Relaxed crystal structures

Ta5Se2 (I4/mmm), relaxed in rev-vdW-DF2:
{"group": "I4/mmm", "cell": {"a": 3.358, "c": 23.333}, "sites": [["Ta", "2a", 0, 0, 0], ["Ta", "4e", 0, 0, 0.1379], ["Ta", "4e", 0, 0, 0.4317], ["Se", "4e", 0, 0, 0.3084]]}

AgBi3 (Imm2), relaxed in rev-vdW-DF2:
{"group": "Imm2", "cell": {"a": 3.396, "b": 12.516, "c": 5.454}, "sites": [["Ag", "2a", 0, 0, 0], ["Bi", "2b", 0, 0.5, 0.0302], ["Bi", "4d", 0, 0.3075, 0.627]]}

AgBi3 (Cmcm), relaxed in rev-vdW-DF2:
{"group": "Cmcm", "cell": {"a": 4.405, "b": 12.145, "c": 8.559}, "sites": [["Ag", "4c", 0, 0.3081, 0.25], ["Bi", "4c", 0, 0.554, 0.25], ["Bi", "8f", 0, 0.1374, 0.5101]]}

Bi (R-3m), relaxed in rev-vdW-DF2:
{"group": "R-3m", "cell": {"a": 4.559, "c": 11.953}, "sites": [["Bi", "6c", 0, 0, 0.2352]]}

PdTe4 (Pmna), relaxed in rev-vdW-DF2:
{"group": "Pmna", "cell": {"a": 7.383, "b": 6.975, "c": 5.453}, "sites": [["Pd", "2a", 0, 0, 0], ["Te", "4g", 0.25, 0.2072, 0.25], ["Te", "4h", 0, 0.2987, 0.6823]]}

KAg (R-3m), relaxed in rev-vdW-DF2:
{"group": "R-3m", "cell": {"a": 4.816, "c": 23.949}, "sites": [["K", "6c", 0, 0, 0.0871], ["Ag", "6c", 0, 0, 0.3331]]}

KAg (R-3m), relaxed in r2SCAN+rVV10:
{"group": "R-3m", "cell": {"a": 4.745, "c": 25.037}, "sites": [["K", "6c", 0, 0, 0.0849], ["Ag", "6c", 0, 0, 0.3332]]}

PdTe4 (C2/m), relaxed in rev-vdW-DF2:
{"group": "C2/m", "cell": {"a": 11.087, "b": 4.062, "c": 6.865, "beta": 78.92}, "sites": [["Pd", "2a", 0, 0, 0], ["Te", "4i", 0.6168, 0, 0.7739], ["Te", "4i", 0.1293, 0, 0.299]]}
